Relaxed crystal structures

CsLuO2 (P63/mmc), relaxed in r2SCAN+rVV10:
{"group": "P6_3/mmc", "cell": {"a": 3.447, "c": 13.516}, "sites": [["Lu", "2a", 0, 0, 0], ["Cs", "2d", "1/3", "2/3", 0.75], ["O", "4f", "1/3", "2/3", 0.0816]]}

LuSbO4 (P2/c), relaxed in r2SCAN+rVV10:
{"group": "P2/c", "cell": {"a": 5.026, "b": 5.576, "c": 5.26, "beta": 95.5}, "sites": [["Lu", "2e", 0, 0.1974, 0.25], ["Sb", "2f", 0.5, 0.6725, 0.25], ["O", "4g", 0.2803, 0.4146, 0.0398], ["O", "4g", 0.2423, 0.8973, 0.1017]]}

LuTaO4 (P2/c), relaxed in r2SCAN+rVV10:
{"group": "P2/c", "cell": {"a": 5.044, "b": 5.372, "c": 5.224, "beta": 96.12}, "sites": [["Lu", "2e", 0, 0.234, 0.25], ["Ta", "2f", 0.5, 0.6997, 0.25], ["O", "4g", 0.2644, 0.4367, -0.0071], ["O", "4g", 0.2485, 0.922, 0.0931]]}

LuSbO4 (C2/c), relaxed in r2SCAN+rVV10:
{"group": "C2/c", "cell": {"a": 11.098, "b": 5.086, "c": 5.313, "beta": 109.71}, "sites": [["Sb", "4c", 0.25, 0.25, 0], ["Lu", "4e", 0, 0.2454, 0.25], ["O", "8f", 0.1567, 0.0419, 0.6555], ["O", "8f", 0.1019, 0.4311, 0.9915]]}

CsTaO3 (Pm-3m), relaxed in r2SCAN+rVV10:
{"group": "Pm-3m", "cell": {"a": 4.099}, "sites": [["Cs", "1a", 0, 0, 0], ["Ta", "1b", 0.5, 0.5, 0.5], ["O", "3c", 0, 0.5, 0.5]]}

LuSbO4 (C2/c), relaxed in r2SCAN+rVV10:
{"group": "I2/a", "cell": {"a": 5.324, "b": 10.757, "c": 5.001, "beta": 96.89}, "sites": [["Lu", "4e", 0.25, 0.1094, 0], ["Sb", "4e", 0.25, 0.655, 0], ["O", "8f", 0.0133, 0.7184, 0.249], ["O", "8f", 0.913, 0.4623, 0.2495]]}

CsLu3O5 (P-6m2), relaxed in r2SCAN+rVV10:
{"group": "P-6m2", "cell": {"a": 3.536, "c": 13.059}, "sites": [["Cs", "1e", "2/3", "1/3", 0], ["Lu", "2g", 0, 0, 0.2563], ["Lu", "1f", "2/3", "1/3", 0.5], ["O", "2h", "1/3", "2/3", 0.1735], ["O", "2i", "2/3", "1/3", 0.3322], ["O", "1b", 0, 0, 0.5]]}

CsLu3O5 (Pmmm), relaxed in r2SCAN+rVV10:
{"group": "Pmmm", "cell": {"a": 3.405, "b": 4.317, "c": 10.076}, "sites": [["Cs", "1b", 0.5, 0, 0], ["Lu", "1c", 0, 0, 0.5], ["Lu", "2t", 0.5, 0.5, 0.2999], ["O", "1g", 0, 0.5, 0.5], ["O", "2s", 0.5, 0, 0.3582], ["O", "2r", 0, 0.5, 0.1828]]}
